Relaxed point defects in CoNiSi2 (Pmn21)

Each is one defect in a periodic cell, named by the atoms that it adds and removes. Nearby atoms may have rearranged, and its site needn't be the most stable one. Unless it was free, the lattice is the bulk crystal's, which may come from another functional.

As in place of one Co atom (AsCo15Ni16Si32, net moment 1.4 μB), relaxed in r2SCAN:
64
Lattice="6.3656 -5.1251 -5.7307 6.3656 5.1251 -5.7307 6.3656 5.1251 5.7307" pbc="T T T"
Ni 12.731 1.284 -9.763
Si 9.554 -0.37 -8.178
Co 11.091 1.239 -7.497
Ni 11.187 3.806 -6.872
Ni 14.276 3.806 -6.872
Ni 7.931 -1.313 -6.802
Ni 7.891 3.798 -6.819
Si 12.731 2.181 -6.206
Si 9.575 2.263 -6.168
Si 8.115 0.414 -5.33
Si 11.179 0.359 -5.345
Si 7.998 5.436 -5.286
Si 11.139 5.446 -5.334
Si 14.323 5.446 -5.334
Si 17.464 5.436 -5.286
As 6.366 -1.418 -4.56
Co 9.695 -1.224 -4.617
Co 6.366 3.855 -4.616
Co 9.575 3.868 -4.612
Co 12.731 3.867 -4.631
Co 15.888 3.868 -4.612
Ni 6.366 1.29 -3.982
Ni 9.62 1.332 -3.964
Ni 12.731 1.339 -3.982
Ni 9.609 6.421 -3.955
Ni 12.731 6.42 -4.008
Ni 15.854 6.421 -3.955
Si 4.767 2.918 -3.32
Si 7.964 2.918 -3.32
Si 11.16 2.937 -3.289
Si 14.303 2.937 -3.289
Si 4.571 -2.244 -3.247
Si 8.161 -2.244 -3.247
Si 3.14 -0.377 -2.46
Si 9.591 -0.377 -2.46
Si 6.366 4.802 -2.482
Si 12.731 4.819 -2.454
Si 9.543 4.756 -2.447
Si 6.366 -0.012 -2.144
Co 4.597 1.27 -1.769
Co 8.135 1.27 -1.769
Co 8.006 6.364 -1.767
Co 10.978 1.269 -1.745
Co 11.086 6.353 -1.735
Co 14.377 6.353 -1.735
Ni 4.819 3.812 -1.127
Ni 7.912 3.812 -1.127
Ni 11.166 3.812 -1.072
Ni 11.205 8.923 -1.089
Si 12.731 1.987 -0.637
Si 6.366 2.171 -0.516
Si 3.197 2.257 -0.351
Si 9.534 2.257 -0.351
Si 12.731 7.256 -0.424
Si 9.522 7.389 -0.438
Si 7.918 5.484 0.386
Si 10.982 5.539 0.401
Co 6.366 3.865 1.094
Co 9.401 3.901 1.114
Ni 9.477 6.457 1.767
Si 4.847 2.905 2.477
Si 7.884 2.905 2.477
Si 6.366 4.889 3.316
Co 8.119 6.394 3.986

As in place of one Ni atom (AsCo16Ni15Si32), relaxed in r2SCAN:
64
Lattice="6.3656 -5.1251 -5.7307 6.3656 5.1251 -5.7307 6.3656 5.1251 5.7307" pbc="T T T"
As 12.731 1.2 -9.665
Si 9.538 -0.266 -8.205
Co 11.272 1.258 -7.543
Co 14.19 1.258 -7.543
Ni 8.065 -1.294 -6.821
Ni 11.016 -1.323 -6.831
Ni 7.975 3.777 -6.839
Ni 11.115 3.805 -6.839
Ni 14.347 3.805 -6.839
Si 9.57 2.16 -6.215
Si 12.731 2.236 -6.115
Si 8.1 5.399 -5.365
Si 17.362 5.399 -5.365
Si 7.971 0.339 -5.286
Si 11.165 0.334 -5.322
Si 11.177 5.459 -5.325
Si 14.285 5.459 -5.325
Co 6.366 -1.235 -4.604
Co 9.605 -1.249 -4.622
Co 9.606 3.849 -4.628
Co 15.856 3.849 -4.628
Co 6.366 3.856 -4.559
Co 12.731 3.877 -4.598
Ni 6.366 1.315 -3.96
Ni 9.59 1.317 -3.989
Ni 12.731 1.314 -3.958
Ni 12.731 6.435 -3.956
Ni 9.613 6.465 -3.979
Ni 15.849 6.465 -3.979
Si 4.651 -2.091 -3.267
Si 8.08 -2.091 -3.267
Si 4.728 2.904 -3.327
Si 8.003 2.904 -3.327
Si 11.153 2.92 -3.269
Si 14.31 2.92 -3.269
Si 6.366 -0.373 -2.464
Si 9.558 4.86 -2.474
Si 3.149 -0.254 -2.417
Si 9.582 -0.254 -2.417
Si 12.731 4.763 -2.415
Si 6.366 4.552 -2.272
Co 4.86 1.252 -1.758
Co 7.871 1.252 -1.758
Co 11.244 1.246 -1.727
Co 14.218 1.246 -1.727
Co 11.227 6.382 -1.735
Co 14.235 6.382 -1.735
Ni 8.081 3.802 -1.1
Ni 11.032 3.831 -1.091
Ni 11.122 8.902 -1.109
Si 12.731 2.405 -0.554
Si 3.189 2.154 -0.456
Si 9.542 2.154 -0.456
Si 9.527 7.285 -0.485
Si 6.366 2.253 -0.412
Si 12.731 7.338 -0.366
Si 7.932 5.459 0.409
Si 11.126 5.464 0.444
Co 6.366 3.877 1.111
Co 9.492 3.876 1.109
Ni 9.507 6.442 1.741
Si 4.798 2.923 2.446
Si 7.933 2.923 2.446
Si 6.366 4.754 3.279

As in place of one Si atom (AsCo16Ni16Si31, net moment 2 μB), relaxed in r2SCAN:
64
Lattice="6.3656 -5.1251 -5.7307 6.3656 5.1251 -5.7307 6.3656 5.1251 5.7307" pbc="T T T"
Ni 12.738 1.316 -9.705
Si 9.547 -0.359 -8.177
Co 11.074 1.251 -7.475
Ni 7.93 -1.314 -6.839
Ni 7.925 3.811 -6.836
Ni 11.145 3.803 -6.824
Ni 14.326 3.803 -6.825
Si 12.736 2.174 -6.186
Si 9.551 2.232 -6.131
Si 7.973 0.335 -5.328
Si 11.141 0.337 -5.31
Si 7.963 5.446 -5.301
Si 11.141 5.463 -5.304
Si 14.329 5.452 -5.301
Si 17.506 5.46 -5.306
Co 6.359 -1.262 -4.621
Co 9.552 -1.242 -4.602
Co 6.353 3.863 -4.608
Co 9.573 3.877 -4.606
Co 12.721 3.864 -4.617
Co 15.926 3.877 -4.607
Ni 6.373 1.339 -4.013
Ni 9.552 1.318 -3.967
Ni 12.738 1.318 -3.98
Ni 9.562 6.434 -3.963
Ni 12.739 6.446 -3.984
Ni 15.901 6.435 -3.963
Si 4.76 -2.242 -3.301
Si 7.979 -2.235 -3.31
Si 4.772 2.927 -3.285
Si 7.965 2.937 -3.3
Si 11.154 2.918 -3.285
Si 14.317 2.927 -3.298
Si 3.162 -0.363 -2.451
Si 9.578 -0.362 -2.451
As 6.371 -0.264 -2.426
Si 6.369 4.825 -2.434
Si 9.559 4.765 -2.446
Si 12.735 4.834 -2.442
Co 14.401 6.385 -1.751
Co 4.668 1.265 -1.739
Co 8.073 1.268 -1.742
Co 11.067 1.258 -1.742
Co 8.031 6.378 -1.746
Co 11.07 6.382 -1.749
Ni 4.796 3.813 -1.103
Ni 7.942 3.813 -1.106
Ni 11.176 3.811 -1.105
Ni 11.18 8.936 -1.103
Si 6.371 2.189 -0.466
Si 12.737 2.174 -0.461
Si 12.736 7.307 -0.476
Si 3.173 2.237 -0.386
Si 9.563 2.238 -0.386
Si 9.552 7.356 -0.4
Si 7.962 5.451 0.424
Si 11.132 5.469 0.402
Co 6.355 3.866 1.112
Co 9.575 3.884 1.128
Ni 9.545 6.443 1.764
Si 4.788 2.921 2.44
Si 7.95 2.93 2.428
Si 6.369 4.838 3.293
Co 8.038 6.385 3.987
